Relaxed structures: C2/m TaAs2(20-1) on R-3m BaTiF6(11-20)

5 cells of TaAs2(20-1) on 4 of BaTiF6(11-20), with [112] along [0001]; the film is strained by +4.2% and +0.9% in the plane and −0.8% along its normal. The learned potential PET-MAD placed the film on the substrate, for up to three pairs of terminations. DFT then relaxed up to 6 Å on each side of the interface, with the rest of the substrate held and the rest of the film rigid, and the same atoms of each slab alone.

The interface (60 As, 20 Ba, 120 F, 30 Ta and 20 Ti atoms), relaxed in r2SCAN+rVV10:
250
Lattice="3.5257 6.2508 0 -15.9512 6.2508 0 0 0 44.8" pbc="T T F"
F -6.825 3.907 6.746
F -1.955 3.907 6.746
F -13.037 10.158 6.746
F -8.168 10.158 6.746
F -4.261 2.34 6.754
F 0.608 2.34 6.754
F -10.473 8.591 6.754
F -5.604 8.591 6.754
Ti -7.973 3.125 7.941
Ti -3.104 3.125 7.941
Ti -14.186 9.376 7.941
Ti -9.317 9.376 7.941
F -2.24 1.442 7.953
F -8.839 4.808 7.959
F -3.97 4.808 7.959
F 0.899 4.808 7.959
F -13.322 7.693 7.953
F -8.453 7.693 7.953
F -3.584 7.693 7.953
F -10.183 11.058 7.959
Ba 0.002 0.001 8.157
Ba -11.08 6.252 8.157
Ba -6.211 6.252 8.157
Ba -1.342 6.252 8.157
F -4.253 2.492 9.322
F 0.617 2.492 9.322
F -6.819 3.761 9.315
F -1.95 3.761 9.315
F -10.465 8.743 9.322
F -5.596 8.743 9.322
F -13.032 10.012 9.315
F -8.163 10.012 9.315
F -1.24 0.617 10.459
F -9.845 5.633 10.462
F -4.976 5.633 10.462
F -0.107 5.633 10.462
F -12.322 6.868 10.459
F -7.453 6.868 10.459
F -2.584 6.868 10.459
F -11.189 11.883 10.462
F -3.18 1.719 11.749
Ba -5.541 3.125 11.749
Ba -0.672 3.125 11.749
F -7.902 4.532 11.749
F -3.033 4.532 11.749
F 1.837 4.532 11.749
Ti -13.517 6.251 11.749
Ti -8.647 6.251 11.749
Ti -3.778 6.251 11.749
Ti 1.091 6.251 11.749
F -14.262 7.97 11.749
F -9.393 7.97 11.749
F -4.524 7.97 11.749
Ba -11.754 9.376 11.749
Ba -6.885 9.376 11.749
F -9.245 10.783 11.749
F -1.228 0.618 13.043
F -9.854 5.633 13.043
F -4.984 5.633 13.043
F -0.115 5.633 13.043
F -12.31 6.869 13.043
F -7.441 6.869 13.043
F -2.572 6.869 13.043
F -11.197 11.883 13.043
F -4.313 2.507 14.129
F 0.557 2.507 14.129
F -6.769 3.744 14.129
F -1.9 3.744 14.129
F -10.525 8.758 14.129
F -5.656 8.758 14.129
F -12.982 9.994 14.129
F -8.113 9.994 14.129
Ba 0 0 15.422
F -2.361 1.406 15.422
Ti -7.976 3.125 15.422
Ti -3.106 3.125 15.422
Ti 1.763 3.125 15.422
F -8.721 4.844 15.422
F -3.852 4.844 15.422
F 1.017 4.844 15.422
Ba -11.082 6.251 15.422
Ba -6.213 6.251 15.422
Ba -1.343 6.251 15.422
F -13.443 7.657 15.422
F -8.574 7.657 15.422
F -3.705 7.657 15.422
Ti -9.319 9.376 15.422
F -10.065 11.095 15.422
F -4.313 2.507 16.716
F 0.557 2.507 16.716
F -6.769 3.744 16.716
F -1.9 3.744 16.716
F -10.525 8.758 16.716
F -5.656 8.758 16.716
F -12.982 9.994 16.716
F -8.113 9.994 16.716
F -1.228 0.618 17.802
F -9.854 5.633 17.802
F -4.984 5.633 17.802
F -0.115 5.633 17.802
F -12.31 6.869 17.802
F -7.441 6.869 17.802
F -2.572 6.869 17.802
F -11.197 11.883 17.802
F -3.015 4.531 19.047
F -9.261 10.765 18.999
F -3.171 1.695 19.072
Ba -5.558 3.098 19.129
Ba -0.651 3.11 19.125
F -7.886 4.526 19.099
F 1.832 4.521 19.071
Ti -13.509 6.217 19.085
Ti -8.637 6.244 19.077
Ti -3.775 6.22 19.082
Ti 1.104 6.245 19.083
F -9.39 7.941 19.084
Ba -11.771 9.358 19.11
Ba -6.872 9.365 19.111
F -14.274 7.935 19.175
F -4.548 7.931 19.163
F -1.194 0.603 20.364
F -4.982 5.544 20.363
F -9.806 5.605 20.391
F -0.051 5.63 20.429
F -12.282 6.811 20.36
F -2.614 6.842 20.43
F -7.414 6.862 20.357
F -11.175 11.825 20.386
F -8.232 10.011 21.257
F -4.214 2.539 21.365
F -1.912 3.775 21.366
F -10.505 8.767 21.386
F -13.177 9.966 21.541
F -6.904 3.547 21.661
F -5.799 8.716 21.915
F 0.43 2.425 21.955
Ti -3.044 3.13 22.734
Ba -6.213 6.143 22.691
Ba -11 6.297 22.674
Ba -1.328 6.278 22.732
F -8.46 7.709 22.738
Ti -9.285 9.402 22.695
F -2.299 1.397 22.753
F -3.813 4.861 22.775
F -13.314 7.621 22.78
F -10.116 11.082 22.781
Ba -12.424 12.42 22.78
F -8.724 4.907 22.872
Ti -14.106 9.301 23.025
Ti -8.054 3.163 23.108
F 0.948 4.707 23.155
F -3.867 7.663 23.288
F -7.961 10.175 23.72
F -4.327 2.468 23.854
F -1.769 3.814 23.902
F -10.473 8.669 23.898
F -12.789 10.053 24.042
F -6.737 3.913 24.166
F 1.175 2.191 24.628
F -5.635 9.199 24.654
As -1.297 1.7 26.196
As -6.135 6.662 26.196
As -11.109 11.73 26.16
As -3.756 4.222 26.266
As -9.595 5.74 26.257
As -1.1 6.896 26.295
As -8.696 9.206 26.283
As 1.388 4.54 26.558
As -12.016 8.22 26.574
As -7 3.204 26.764
Ta -14.657 8.106 26.977
Ta -6.108 9.332 26.987
Ta -1.197 4.323 27.098
Ta -12.104 5.57 27.092
Ta -3.603 6.784 27.112
Ta -3.104 2.291 28.098
Ta 2.949 6.105 28.091
Ta -8.044 7.32 28.082
Ta -10.537 9.851 28.111
Ta -5.553 4.842 28.162
As -8.253 4.676 28.636
As 0.297 5.887 28.641
As -10.631 7.098 28.646
As -13.18 9.634 28.602
As -2.123 8.292 28.698
As -0.504 2.463 28.93
As -13.966 6.242 28.93
As -5.471 7.486 28.945
As -7.934 9.958 28.92
As -2.978 4.937 28.964
As -2.894 2.519 30.819
As -5.396 5.015 30.846
As 3.113 6.276 30.817
As -7.865 7.528 30.813
As -10.358 10.024 30.821
As -8.669 4.103 31.047
As -0.173 5.353 31.047
As -11.154 6.603 31.047
As -2.658 7.853 31.047
As -13.639 9.103 31.047
Ta -0.296 2.69 31.638
Ta -2.781 5.191 31.638
Ta -13.762 6.441 31.638
Ta -5.266 7.691 31.638
Ta -7.751 10.191 31.638
Ta -4.742 3.144 32.716
Ta -7.227 5.645 32.716
Ta 1.269 6.895 32.716
Ta -9.712 8.145 32.716
Ta -12.198 10.645 32.716
As -7.341 2.975 33.309
As 1.155 4.225 33.309
As -9.826 5.475 33.309
As -1.331 6.726 33.309
As -12.312 7.976 33.309
As 0.356 0.828 33.528
As -2.129 3.328 33.528
As -4.614 5.828 33.528
As -7.099 8.329 33.528
As -9.584 10.829 33.528
As -2.085 0.855 35.39
As -4.57 3.356 35.39
As -7.055 5.856 35.39
As -9.54 8.356 35.39
As -12.025 10.856 35.39
As 0.65 3.676 35.668
As -10.331 4.926 35.668
As -1.835 6.177 35.668
As -12.816 7.427 35.668
As -4.32 8.677 35.668
Ta 0.523 1.028 36.255
Ta -1.962 3.528 36.255
Ta -4.447 6.028 36.255
Ta -6.932 8.529 36.255
Ta -9.417 11.029 36.255
Ta -6.413 3.986 37.253
Ta 2.083 5.236 37.253
Ta -8.898 6.486 37.253
Ta -0.402 7.736 37.253
Ta -11.383 8.986 37.253
As -8.98 3.906 37.898
As -0.484 5.156 37.898
As -11.465 6.406 37.898
As -2.969 7.657 37.898
As -13.95 8.907 37.898
As -1.393 1.574 38.113
As -3.878 4.075 38.113
As -6.363 6.575 38.113
As -8.848 9.075 38.113
As -11.333 11.576 38.113

The strained slab of C2/m TaAs2(20-1) alone (60 As and 30 Ta atoms), relaxed in r2SCAN+rVV10:
90
Lattice="3.5257 6.2508 0 -15.9512 6.2508 0 0 0 25.6" pbc="T T F"
As -1.271 1.722 6.822
As -3.756 4.223 6.822
As -6.241 6.723 6.822
As -8.726 9.223 6.822
As -11.211 11.724 6.822
As -7.149 3.179 7.077
As 1.347 4.429 7.075
As -9.634 5.679 7.077
As -1.138 6.929 7.078
As -12.12 8.18 7.078
Ta -1.23 4.307 7.722
Ta -12.211 5.557 7.722
Ta -3.715 6.808 7.722
Ta -14.697 8.058 7.722
Ta -6.2 9.308 7.722
Ta -3.152 2.312 8.721
Ta -5.638 4.813 8.721
Ta 2.858 6.062 8.721
Ta -8.123 7.313 8.721
Ta -10.608 9.813 8.721
As -8.251 4.622 9.25
As 0.246 5.871 9.25
As -10.736 7.122 9.25
As -2.24 8.372 9.25
As -13.221 9.623 9.25
As -0.576 2.445 9.572
As -3.061 4.945 9.572
As -14.042 6.195 9.572
As -5.546 7.445 9.572
As -8.031 9.945 9.572
As -2.978 2.506 11.443
As -5.463 5.006 11.443
As 3.033 6.256 11.443
As -7.948 7.506 11.443
As -10.433 10.007 11.443
As -8.746 4.086 11.672
As -0.25 5.337 11.672
As -11.231 6.587 11.672
As -2.735 7.837 11.672
As -13.716 9.087 11.672
Ta -0.373 2.674 12.262
Ta -2.859 5.174 12.262
Ta -13.84 6.425 12.262
Ta -5.344 7.675 12.262
Ta -7.829 10.175 12.262
Ta -4.82 3.128 13.341
Ta -7.305 5.628 13.341
Ta 1.191 6.878 13.341
Ta -9.79 8.129 13.341
Ta -12.275 10.629 13.341
As -7.419 2.959 13.933
As 1.077 4.209 13.933
As -9.904 5.459 13.933
As -1.408 6.709 13.933
As -12.389 7.959 13.933
As 0.279 0.811 14.153
As -2.206 3.312 14.153
As -4.691 5.812 14.153
As -7.177 8.312 14.153
As -9.662 10.812 14.153
As -4.647 3.339 16.014
As -7.132 5.839 16.014
As 1.364 7.09 16.014
As -9.617 8.34 16.014
As -12.102 10.84 16.014
As 0.572 3.66 16.293
As -10.409 4.91 16.293
As -1.913 6.16 16.293
As -12.894 7.41 16.293
As -4.398 8.661 16.293
Ta 0.446 1.011 16.879
Ta -2.039 3.512 16.879
Ta -4.524 6.012 16.879
Ta -7.009 8.512 16.879
Ta -9.494 11.013 16.879
Ta -6.49 3.969 17.877
Ta 2.006 5.22 17.877
Ta -8.975 6.47 17.877
Ta -0.479 7.72 17.877
Ta -11.46 8.97 17.877
As -9.057 3.89 18.523
As -0.561 5.14 18.523
As -11.543 6.39 18.523
As -3.046 7.64 18.523
As -14.028 8.89 18.523
As -1.47 1.558 18.738
As -3.955 4.058 18.738
As -6.44 6.559 18.738
As -8.925 9.059 18.738
As -11.411 11.559 18.738
